Relaxed structures from a DFT study of C substituting for Si at the (011) twin boundary in C54 TiSi2

They can include metastable forms and reference structures, such as a clean host or a free molecule. Learned potentials proposed many of the starting structures, and made any amorphous part.

A periodic cell (CSi127Ti64), relaxed in r2SCAN with the first 40 atoms held:
192
Lattice="9.5577 5.9227 0 -9.5577 5.9227 0 0 0 23.9105" pbc="T T T"
Ti -0.637 1.711 0
Ti -4.143 4.672 0
Ti 0.637 4.673 0
Ti 5.416 4.672 0
Ti -5.416 7.634 0
Ti -0.637 7.634 0
Ti 4.142 7.634 0
Ti 0.637 10.595 0
Si -3 2.649 1.154
Si 1.779 2.649 1.154
Si -6.558 5.611 1.154
Si -1.779 5.611 1.154
Si 3 5.611 1.154
Si 7.779 5.611 1.154
Si -3 8.572 1.154
Si 1.779 8.572 1.154
Si 0.604 0.649 1.992
Si -5.383 3.61 1.992
Si -0.604 3.61 1.992
Si 4.175 3.611 1.992
Si -4.175 6.572 1.992
Si 0.604 6.572 1.992
Si 5.383 6.572 1.992
Si -0.604 9.533 1.992
Si 0.604 0.649 21.918
Si -5.383 3.61 21.918
Si -0.604 3.61 21.918
Si 4.175 3.611 21.918
Si -4.175 6.572 21.918
Si 0.604 6.572 21.918
Si 5.383 6.572 21.918
Si -0.604 9.533 21.918
Si -3 2.649 22.756
Si 1.779 2.649 22.756
Si -6.558 5.611 22.756
Si -1.779 5.611 22.756
Si 3 5.611 22.756
Si 7.779 5.611 22.756
Si -3 8.572 22.756
Si 1.779 8.572 22.756
Ti -1.78 1.574 3.035
Ti -2.999 4.534 3.035
Ti 1.78 4.534 3.032
Ti 6.557 4.532 3.032
Ti -6.557 7.496 3.03
Ti -1.778 7.496 3.033
Ti 3 7.495 3.03
Ti 1.78 10.457 3.032
Si 0.587 2.506 3.989
Si -5.367 5.465 3.987
Si -0.588 5.465 3.986
Si 4.19 5.465 3.987
Si -4.19 8.424 3.984
Si 0.591 8.427 3.983
Si 5.367 8.423 3.988
Si -0.592 11.385 3.983
Si -1.788 3.52 5.041
Si 2.991 3.517 5.029
Si -7.769 6.481 5.029
Si -2.987 6.485 5.037
Si 1.79 6.478 5.027
Si 6.566 6.473 5.036
Si -1.792 9.439 5.033
Si 2.994 9.437 5.029
Ti -0.601 1.468 5.989
Ti -4.181 4.436 5.989
Ti 0.595 4.439 5.989
Ti 5.376 4.426 5.983
Ti -5.369 7.4 5.99
Ti -0.594 7.4 5.982
Ti 4.189 7.39 5.993
Ti 0.593 10.364 5.984
Si 1.78 2.386 6.939
Si -6.569 5.362 6.937
Si 2.989 5.353 6.94
Si 1.785 8.321 6.938
Si -2.993 2.38 6.954
Si 7.749 5.338 6.958
Si -1.787 5.37 6.952
Si -2.975 8.321 6.97
Si 0.577 0.445 8
Si -5.374 3.406 7.976
Si -0.601 3.403 7.985
Si 4.19 3.408 7.985
Si 5.381 6.322 7.999
Si -4.181 6.374 7.99
Si 0.576 6.377 7.985
Si -0.574 9.358 7.974
Ti -1.769 1.347 8.946
Ti -3.007 4.334 8.928
Ti 1.767 4.339 8.929
Ti -6.559 7.298 8.93
Ti 3.001 7.299 8.929
Ti 1.774 10.27 8.938
Ti -1.778 7.401 9.037
Ti 6.608 4.272 9.068
Si 0.59 2.293 9.959
Si -5.389 5.263 9.964
Si -0.623 5.285 9.956
Si 4.163 5.258 9.971
Si -4.225 8.192 9.967
Si 0.643 8.236 9.954
Si 5.372 8.235 9.954
Si -0.707 11.016 10.063
Si -1.78 3.264 10.794
Si 2.979 3.255 10.799
Si -7.804 6.227 10.801
Si -3.028 6.202 10.798
Si 1.781 6.222 10.794
Si 6.526 6.281 10.817
Si 3.004 9.189 10.801
C -1.736 9.356 10.968
Ti 0.628 4.21 11.943
Ti 5.448 4.196 11.901
Ti -0.686 7.253 11.875
Ti -0.643 1.244 11.957
Ti -4.147 4.201 11.957
Ti -5.443 7.154 11.96
Ti 4.138 7.173 11.954
Ti 0.636 10.116 11.951
Si -1.779 9.312 12.889
Si -1.781 3.277 13.103
Si 2.992 3.271 13.1
Si -7.788 6.235 13.106
Si -3.017 6.226 13.095
Si 1.762 6.241 13.095
Si 6.552 6.238 13.109
Si 2.999 9.193 13.107
Si 0.599 2.315 13.941
Si -5.388 5.27 13.95
Si -0.619 5.295 13.916
Si 4.18 5.265 13.92
Si -4.17 8.238 13.914
Si 0.575 8.243 13.911
Si -0.596 11.195 13.947
Si 5.376 8.231 13.951
Ti 6.572 4.338 14.937
Ti -1.791 7.345 14.927
Ti -1.779 1.39 14.974
Ti -3.006 4.348 14.976
Ti 1.773 4.357 14.968
Ti -6.56 7.316 14.972
Ti 2.992 7.306 14.966
Ti 1.773 10.269 14.973
Si 0.592 0.46 15.929
Si -5.375 3.411 15.926
Si -0.595 3.423 15.92
Si 4.195 3.423 15.912
Si -4.188 6.383 15.92
Si 0.573 6.386 15.914
Si 5.367 6.361 15.92
Si -0.596 9.348 15.909
Si -2.996 2.4 16.969
Si 1.787 2.41 16.966
Si -6.569 5.365 16.969
Si -1.793 5.37 16.964
Si 2.988 5.361 16.967
Si 7.762 5.36 16.965
Si -2.986 8.33 16.958
Si 1.781 8.324 16.963
Ti -0.599 1.482 17.925
Ti -4.186 4.448 17.92
Ti 5.373 4.443 17.92
Ti 0.592 4.45 17.918
Ti -5.374 7.405 17.922
Ti -0.598 7.405 17.923
Ti 4.181 7.399 17.924
Ti 0.591 10.369 17.918
Si -1.79 3.527 18.876
Si 2.99 3.524 18.88
Si -7.771 6.486 18.878
Si -2.991 6.49 18.876
Si 1.787 6.487 18.877
Si 6.565 6.483 18.878
Si -1.791 9.447 18.877
Si 2.989 9.444 18.878
Si 0.587 2.511 19.923
Si -5.369 5.47 19.924
Si -0.589 5.472 19.924
Si 4.19 5.47 19.925
Si -4.192 8.432 19.924
Si 0.587 8.433 19.924
Si 5.366 8.432 19.923
Si -0.589 11.392 19.924
Ti -1.78 1.576 20.877
Ti -3 4.536 20.879
Ti 1.779 4.535 20.88
Ti 6.558 4.535 20.88
Ti -6.558 7.5 20.878
Ti -1.779 7.5 20.877
Ti 2.999 7.499 20.877
Ti 1.779 10.458 20.88

A periodic cell (CSi127Ti64), relaxed in r2SCAN with the first 40 atoms held:
192
Lattice="9.5577 5.9227 0 -9.5577 5.9227 0 0 0 23.9105" pbc="T T T"
Ti -0.637 1.711 0
Ti -4.143 4.672 0
Ti 0.637 4.673 0
Ti 5.416 4.672 0
Ti -5.416 7.634 0
Ti -0.637 7.634 0
Ti 4.142 7.634 0
Ti 0.637 10.595 0
Si -3 2.649 1.154
Si 1.779 2.649 1.154
Si -6.558 5.611 1.154
Si -1.779 5.611 1.154
Si 3 5.611 1.154
Si 7.779 5.611 1.154
Si -3 8.572 1.154
Si 1.779 8.572 1.154
Si 0.604 0.649 1.992
Si -5.383 3.61 1.992
Si -0.604 3.61 1.992
Si 4.175 3.611 1.992
Si -4.175 6.572 1.992
Si 0.604 6.572 1.992
Si 5.383 6.572 1.992
Si -0.604 9.533 1.992
Si 0.604 0.649 21.918
Si -5.383 3.61 21.918
Si -0.604 3.61 21.918
Si 4.175 3.611 21.918
Si -4.175 6.572 21.918
Si 0.604 6.572 21.918
Si 5.383 6.572 21.918
Si -0.604 9.533 21.918
Si -3 2.649 22.756
Si 1.779 2.649 22.756
Si -6.558 5.611 22.756
Si -1.779 5.611 22.756
Si 3 5.611 22.756
Si 7.779 5.611 22.756
Si -3 8.572 22.756
Si 1.779 8.572 22.756
Ti -1.783 1.574 3.03
Ti -3.004 4.533 3.028
Ti 1.772 4.535 3.026
Ti 6.554 4.535 3.031
Ti -6.564 7.497 3.03
Ti -1.784 7.498 3.031
Ti 2.996 7.497 3.028
Ti 1.776 10.457 3.026
Si 0.58 2.507 3.985
Si -5.375 5.464 3.981
Si -0.596 5.467 3.977
Si 4.181 5.47 3.977
Si -4.197 8.427 3.981
Si 0.584 8.432 3.981
Si 5.362 8.431 3.986
Si -0.596 11.385 3.979
Si -1.797 3.523 5.033
Si 2.98 3.522 5.02
Si -7.785 6.475 5.02
Si -2.996 6.482 5.026
Si 1.782 6.484 5.024
Si 6.561 6.479 5.028
Si -1.797 9.443 5.031
Si 2.985 9.442 5.026
Ti -0.613 1.471 5.982
Ti -4.189 4.445 5.988
Ti 0.582 4.446 5.979
Ti 5.366 4.44 5.966
Ti -5.391 7.398 5.979
Ti -0.6 7.403 5.98
Ti 4.18 7.398 5.983
Ti 0.582 10.359 5.984
Si -3 2.393 6.941
Si 1.769 2.408 6.926
Si -6.581 5.351 6.926
Si -1.794 5.371 6.94
Si 2.991 5.352 6.935
Si -3.017 8.309 6.931
Si 1.785 8.323 6.938
Si 7.739 5.336 6.96
Si 0.571 0.447 7.97
Si -5.368 3.424 7.992
Si -0.61 3.414 7.979
Si 4.158 3.424 7.956
Si 5.377 6.343 7.987
Si -4.207 6.379 7.962
Si 0.586 6.378 7.976
Si -0.598 9.326 7.986
Ti -1.781 1.376 8.937
Ti -3.006 4.377 8.941
Ti 1.756 4.353 8.922
Ti -6.592 7.301 8.9
Ti 3.014 7.303 8.928
Ti 1.766 10.272 8.936
Ti 6.504 4.216 8.974
Ti -1.814 7.35 8.961
Si 0.6 2.306 9.953
Si 4.173 5.237 9.952
Si -5.378 5.313 9.964
Si -0.613 5.294 9.965
Si 0.61 8.231 9.982
Si 5.403 8.22 9.956
Si -0.607 11.182 9.96
C -3.538 8.217 10.48
Si -1.777 3.274 10.795
Si 3.02 3.253 10.76
Si -7.781 6.237 10.795
Si 1.794 6.229 10.798
Si 6.547 6.178 10.789
Si -3.073 6.323 10.781
Si 3.023 9.205 10.798
Si -1.76 9.176 10.863
Ti -0.637 1.241 11.949
Ti 5.454 4.079 11.891
Ti -4.123 4.218 11.938
Ti 0.655 4.202 11.942
Ti 4.154 7.173 11.947
Ti -5.297 7.258 11.886
Ti -0.598 7.149 11.983
Ti 0.658 10.133 11.964
Si -1.766 3.272 13.098
Si 3.009 3.259 13.079
Si -7.749 6.238 13.098
Si -2.954 6.214 13.108
Si 1.802 6.221 13.105
Si 6.557 6.21 13.095
Si 3.028 9.198 13.104
Si -1.7 9.196 13.168
Si 0.62 2.304 13.94
Si 4.203 5.248 13.924
Si -5.364 5.294 13.92
Si 5.402 8.225 13.935
Si -0.575 11.21 13.948
Si -0.577 5.254 13.956
Si -4.156 8.205 13.989
Si 0.638 8.225 13.96
Ti -1.768 1.383 14.975
Ti -2.985 4.343 14.975
Ti 1.8 4.338 14.976
Ti 6.572 4.342 14.986
Ti -6.544 7.309 14.98
Ti -1.757 7.298 14.989
Ti 3.024 7.302 14.973
Ti 1.799 10.271 14.977
Si 0.608 0.451 15.939
Si -5.353 3.416 15.924
Si -0.574 3.409 15.931
Si 4.2 3.421 15.926
Si -4.179 6.368 15.932
Si 0.612 6.366 15.937
Si 5.381 6.372 15.928
Si -0.57 9.333 15.937
Si -2.978 2.399 16.972
Si 1.801 2.402 16.977
Si -6.553 5.358 16.977
Si -1.775 5.353 16.979
Si 3.003 5.358 16.977
Si 7.783 5.359 16.977
Si -2.98 8.321 16.977
Si 1.804 8.323 16.972
Ti -0.585 1.474 17.931
Ti -4.173 4.44 17.93
Ti 0.607 4.441 17.931
Ti 5.386 4.442 17.928
Ti -5.364 7.399 17.93
Ti -0.584 7.398 17.93
Ti 4.195 7.4 17.929
Ti 0.609 10.364 17.931
Si -1.779 3.516 18.887
Si 3.002 3.519 18.886
Si -7.76 6.482 18.885
Si -2.982 6.481 18.884
Si 1.798 6.483 18.883
Si 6.576 6.482 18.884
Si -1.778 9.44 18.888
Si 3.001 9.44 18.887
Si 0.596 2.505 19.93
Si -5.362 5.468 19.929
Si -0.583 5.469 19.928
Si 4.197 5.469 19.928
Si -4.184 8.429 19.93
Si 0.595 8.427 19.93
Si 5.374 8.428 19.93
Si -0.583 11.391 19.928
Ti -1.774 1.574 20.882
Ti -2.996 4.534 20.882
Ti 1.783 4.534 20.881
Ti 6.562 4.534 20.882
Ti -6.553 7.498 20.882
Ti -1.775 7.497 20.882
Ti 3.005 7.497 20.882
Ti 1.783 10.456 20.882

A periodic cell (CSi127Ti64), relaxed in r2SCAN with the first 40 atoms held:
192
Lattice="9.5577 5.9227 0 -9.5577 5.9227 0 0 0 23.9105" pbc="T T T"
Ti -0.637 1.711 0
Ti -4.143 4.672 0
Ti 0.637 4.673 0
Ti 5.416 4.672 0
Ti -5.416 7.634 0
Ti -0.637 7.634 0
Ti 4.142 7.634 0
Ti 0.637 10.595 0
Si -3 2.649 1.154
Si 1.779 2.649 1.154
Si -6.558 5.611 1.154
Si -1.779 5.611 1.154
Si 3 5.611 1.154
Si 7.779 5.611 1.154
Si -3 8.572 1.154
Si 1.779 8.572 1.154
Si 0.604 0.649 1.992
Si -5.383 3.61 1.992
Si -0.604 3.61 1.992
Si 4.175 3.611 1.992
Si -4.175 6.572 1.992
Si 0.604 6.572 1.992
Si 5.383 6.572 1.992
Si -0.604 9.533 1.992
Si 0.604 0.649 21.918
Si -5.383 3.61 21.918
Si -0.604 3.61 21.918
Si 4.175 3.611 21.918
Si -4.175 6.572 21.918
Si 0.604 6.572 21.918
Si 5.383 6.572 21.918
Si -0.604 9.533 21.918
Si -3 2.649 22.756
Si 1.779 2.649 22.756
Si -6.558 5.611 22.756
Si -1.779 5.611 22.756
Si 3 5.611 22.756
Si 7.779 5.611 22.756
Si -3 8.572 22.756
Si 1.779 8.572 22.756
Ti -1.78 1.582 3.026
Ti -2.998 4.537 3.027
Ti 1.781 4.537 3.027
Ti 6.555 4.537 3.028
Ti -6.552 7.501 3.024
Ti -1.777 7.497 3.027
Ti 3 7.497 3.029
Ti 1.78 10.462 3.032
Si 0.592 2.515 3.972
Si -5.361 5.471 3.981
Si -0.585 5.466 3.978
Si 4.189 5.468 3.978
Si -4.191 8.425 3.978
Si 0.593 8.423 3.97
Si 5.364 8.438 3.983
Si -0.596 11.402 3.966
Si -1.791 3.534 5.028
Si 2.996 3.519 5.024
Si -7.757 6.507 5.02
Si -2.986 6.479 5.024
Si 1.795 6.48 5.028
Si 6.554 6.491 5.008
Si -1.788 9.437 5.006
Si 3.004 9.446 5.021
Ti 0.622 10.396 5.926
Ti -0.592 1.499 5.965
Ti -4.185 4.448 5.99
Ti 0.597 4.446 5.989
Ti 5.379 4.442 5.972
Ti -5.366 7.399 5.989
Ti -0.59 7.394 5.981
Ti 4.185 7.399 5.985
Si -2.999 2.4 6.929
Si 1.802 2.402 6.935
Si -6.573 5.356 6.943
Si 3 5.354 6.936
Si 7.747 5.422 6.929
Si -3.002 8.316 6.931
Si 1.79 8.327 6.914
Si -1.791 5.369 6.951
Si -0.683 9.358 7.691
Si 0.581 0.456 7.959
Si -5.378 3.405 7.989
Si -0.594 3.422 7.986
Si 4.214 3.41 7.986
Si 5.387 6.343 7.984
Si -4.179 6.384 8.004
Si 0.589 6.405 8.01
Ti -1.789 1.393 8.917
Ti -3.011 4.334 8.937
Ti 1.775 4.335 8.922
Ti -6.545 7.312 8.94
Ti 2.974 7.298 8.941
Ti 1.703 10.229 8.921
Ti 6.641 4.307 8.96
Ti -1.746 7.395 8.962
C -0.583 9.426 9.572
Si 4.204 5.253 9.95
Si 0.6 2.302 9.97
Si -5.389 5.259 9.961
Si -0.608 5.283 9.97
Si -4.116 8.249 10.017
Si 5.386 8.201 9.967
Si -0.593 11.298 9.951
Si 0.683 8.073 10.115
Si -1.777 3.267 10.808
Si 3.009 3.266 10.804
Si -7.784 6.201 10.788
Si -2.982 6.239 10.808
Si 6.587 6.174 10.812
Si 2.988 9.186 10.801
Si 1.913 6.085 10.851
Ti 0.577 10.07 11.915
Ti -0.646 1.219 11.962
Ti -4.153 4.201 11.955
Ti 0.613 4.196 11.972
Ti 5.384 4.202 11.976
Ti -5.433 7.141 11.957
Ti -0.663 7.1 12.042
Ti 4.143 7.147 11.964
Si -1.804 9.189 12.99
Si -1.799 3.247 13.116
Si 2.987 3.256 13.113
Si -7.817 6.193 13.101
Si -3.031 6.228 13.123
Si 1.748 6.213 13.142
Si 6.548 6.212 13.12
Si 2.986 9.175 13.111
Si -4.178 8.219 13.944
Si -0.631 11.139 13.949
Si 0.588 2.286 13.955
Si -0.626 5.232 13.982
Si -5.397 5.25 13.951
Si 4.162 5.253 13.96
Si 0.557 8.224 13.977
Si 5.377 8.217 13.958
Ti -1.786 1.365 14.986
Ti -3.012 4.329 14.995
Ti 1.769 4.32 14.998
Ti 6.558 4.319 14.976
Ti -6.578 7.287 14.974
Ti -1.791 7.291 14.994
Ti 2.99 7.298 14.988
Ti 1.769 10.244 14.989
Si 0.577 0.433 15.931
Si -5.377 3.4 15.943
Si -0.601 3.39 15.948
Si 4.181 3.389 15.938
Si -4.202 6.361 15.941
Si 0.583 6.357 15.944
Si 5.365 6.356 15.937
Si -0.602 9.323 15.939
Si -2.998 2.385 16.982
Si 1.782 2.381 16.984
Si -6.576 5.349 16.982
Si -1.794 5.348 16.985
Si 2.986 5.347 16.982
Si 7.762 5.347 16.98
Si -3 8.311 16.981
Si 1.78 8.311 16.983
Ti -0.6 1.461 17.939
Ti -4.188 4.432 17.934
Ti 0.591 4.43 17.936
Ti 5.369 4.432 17.931
Ti -5.382 7.387 17.94
Ti -0.602 7.388 17.941
Ti 4.178 7.388 17.937
Ti 0.59 10.355 17.934
Si -1.79 3.509 18.89
Si 2.987 3.51 18.889
Si -7.774 6.473 18.889
Si -2.996 6.473 18.891
Si 1.785 6.472 18.89
Si 6.564 6.472 18.889
Si -1.792 9.435 18.89
Si 2.987 9.432 18.891
Si 0.588 2.499 19.932
Si -5.371 5.461 19.933
Si -0.593 5.46 19.934
Si 4.187 5.461 19.933
Si -4.192 8.425 19.931
Si 0.588 8.424 19.932
Si 5.366 8.423 19.932
Si -0.593 11.384 19.934
Ti -1.78 1.571 20.883
Ti -3.002 4.53 20.886
Ti 1.777 4.53 20.886
Ti 6.556 4.53 20.886
Ti -6.559 7.494 20.883
Ti -1.78 7.494 20.882
Ti 2.999 7.494 20.883
Ti 1.777 10.452 20.886

A slab (CSi127Ti64), relaxed in r2SCAN with the first 40 atoms held:
192
Lattice="9.5577 5.9227 0 -9.5577 5.9227 0 0 0 36.36" pbc="T T F"
Si 0.636 0.672 14.702
Si -5.349 3.63 14.705
Si -0.57 3.63 14.705
Si 4.209 3.63 14.705
Si -4.143 6.595 14.702
Si 0.636 6.595 14.702
Si 5.415 6.595 14.702
Si -0.57 9.553 14.705
Si -2.964 2.669 15.547
Si 1.815 2.669 15.547
Si -6.527 5.633 15.548
Si -1.748 5.633 15.548
Si 3.031 5.633 15.548
Si 7.81 5.633 15.548
Si -2.964 8.592 15.547
Si 1.815 8.592 15.547
Ti -0.604 1.732 16.701
Ti -4.108 4.691 16.7
Ti 0.671 4.692 16.7
Ti 5.45 4.691 16.7
Ti -5.383 7.656 16.701
Ti -0.604 7.655 16.701
Ti 4.175 7.655 16.701
Ti 0.671 10.614 16.7
Si -2.963 2.673 17.856
Si 1.816 2.673 17.856
Si -6.526 5.635 17.856
Si -1.747 5.635 17.856
Si 3.032 5.635 17.856
Si 7.811 5.635 17.856
Si -2.963 8.596 17.856
Si 1.816 8.596 17.856
Si 0.637 0.671 18.694
Si -5.348 3.632 18.695
Si -0.569 3.632 18.695
Si 4.21 3.632 18.695
Si -4.142 6.594 18.694
Si 0.637 6.594 18.694
Si 5.416 6.594 18.694
Si -0.569 9.555 18.695
Si -0.214 3.077 6.499
Si 4.565 3.076 6.498
Si -0.214 8.999 6.499
Si 4.565 8.999 6.498
Si -5.43 5.339 6.906
Si -0.652 5.339 6.906
Si 4.128 5.339 6.906
Si -0.652 11.262 6.906
Ti -2.951 4.285 7.747
Ti 1.827 4.285 7.746
Ti 6.606 4.285 7.747
Ti 1.828 10.208 7.746
Ti -1.768 1.413 7.802
Ti -6.547 7.335 7.801
Ti -1.768 7.335 7.802
Ti 3.011 7.335 7.8
Si -8.89 6.335 8.734
Si -4.111 6.335 8.734
Si 0.668 6.335 8.734
Si 5.446 6.335 8.734
Si -5.333 3.396 8.818
Si -0.554 3.396 8.818
Si 4.224 3.396 8.818
Si -0.555 9.319 8.818
Si -2.967 2.44 9.727
Si 1.812 2.44 9.727
Si -6.502 5.354 9.725
Si -1.724 5.354 9.726
Si 3.055 5.354 9.725
Si 7.834 5.354 9.726
Si -2.967 8.363 9.728
Si 1.812 8.363 9.727
Ti -0.565 1.477 10.703
Ti -4.132 4.471 10.728
Ti 0.647 4.471 10.728
Ti 5.426 4.471 10.728
Ti -5.344 7.4 10.703
Ti -0.565 7.4 10.704
Ti 4.214 7.4 10.704
Ti 0.647 10.393 10.728
Si -1.753 3.527 11.686
Si 3.026 3.527 11.686
Si -7.727 6.507 11.668
Si -2.948 6.507 11.668
Si 1.831 6.507 11.668
Si 6.61 6.507 11.669
Si -1.753 9.45 11.686
Si 3.026 9.45 11.686
Si 0.621 2.517 12.719
Si -5.333 5.48 12.723
Si -0.555 5.48 12.723
Si 4.224 5.48 12.723
Si -4.157 8.44 12.719
Si 0.621 8.44 12.719
Si 5.4 8.44 12.718
Si -0.554 11.403 12.723
Ti -1.749 1.593 13.671
Ti -2.965 4.553 13.672
Ti 1.814 4.553 13.672
Ti 6.593 4.554 13.672
Ti -6.528 7.516 13.67
Ti -1.749 7.516 13.67
Ti 3.03 7.516 13.67
Ti 1.814 10.476 13.672
Ti -1.744 1.596 19.731
Ti -2.966 4.558 19.729
Ti 1.813 4.557 19.727
Ti 6.591 4.555 19.727
Ti -6.523 7.518 19.729
Ti -1.744 7.518 19.731
Ti 3.034 7.519 19.729
Ti 1.812 10.478 19.728
Si 0.624 2.531 20.683
Si -5.334 5.489 20.682
Si -0.554 5.488 20.682
Si 4.223 5.489 20.681
Si -4.157 8.451 20.683
Si 0.623 8.451 20.682
Si 5.402 8.454 20.683
Si -0.555 11.409 20.679
Si -1.757 3.545 21.728
Si 3.024 3.542 21.724
Si -7.738 6.494 21.72
Si -2.956 6.499 21.725
Si 1.822 6.5 21.721
Si 6.599 6.497 21.721
Si -1.756 9.463 21.727
Si 3.022 9.464 21.728
Ti -0.565 1.496 22.673
Ti -4.154 4.464 22.685
Ti 0.626 4.465 22.685
Ti 5.408 4.46 22.678
Ti -5.341 7.422 22.682
Ti -0.559 7.42 22.681
Ti 4.217 7.419 22.676
Ti 0.625 10.378 22.677
Si -2.96 2.421 23.629
Si 1.821 2.425 23.628
Si -6.539 5.378 23.637
Si -1.76 5.39 23.645
Si 3.023 5.386 23.634
Si 7.796 5.373 23.631
Si -2.949 8.345 23.644
Si 1.824 8.344 23.637
Si 0.626 0.448 24.654
Si -5.333 3.432 24.684
Si -0.562 3.437 24.675
Si 4.231 3.447 24.689
Si -4.141 6.386 24.674
Si 0.63 6.386 24.681
Si 5.411 6.378 24.672
Si -0.553 9.361 24.695
Ti -1.748 1.407 25.614
Ti 1.83 4.347 25.642
Ti -6.51 7.339 25.61
Ti 3.032 7.335 25.634
Ti -2.95 4.348 25.665
Ti 6.616 4.34 25.667
Ti -1.74 7.336 25.653
Ti 1.824 10.263 25.664
Si 0.638 2.312 26.564
Si 4.196 5.306 26.629
Si 5.442 8.212 26.622
Si -0.593 11.213 26.62
Si -5.354 5.316 26.657
Si -0.559 5.301 26.677
Si -4.115 8.229 26.652
Si 0.661 8.213 26.66
Si -7.707 6.282 27.433
Si 1.833 6.252 27.549
Si 6.613 6.267 27.54
Si 3.033 3.232 27.608
Si -1.708 3.29 27.621
Si -2.934 6.267 27.551
Si 3.075 9.191 27.626
Si -1.712 9.215 27.672
Ti -4.121 4.245 28.526
Ti -0.507 1.263 28.594
Ti 0.709 4.162 28.556
Ti 5.372 4.284 28.551
Ti -5.328 7.164 28.642
Ti 4.226 7.158 28.616
Ti 0.708 10.305 28.58
Ti -0.566 7.151 28.653
C -8.218 6.23 29.228
Si -3.032 2.288 29.487
Si -3.086 8.248 29.493
Si 1.729 8.221 29.489
Si 1.84 2.068 29.626
Si -2.756 6 29.89
Si 2.089 5.97 29.873
Si 6.925 5.966 29.861
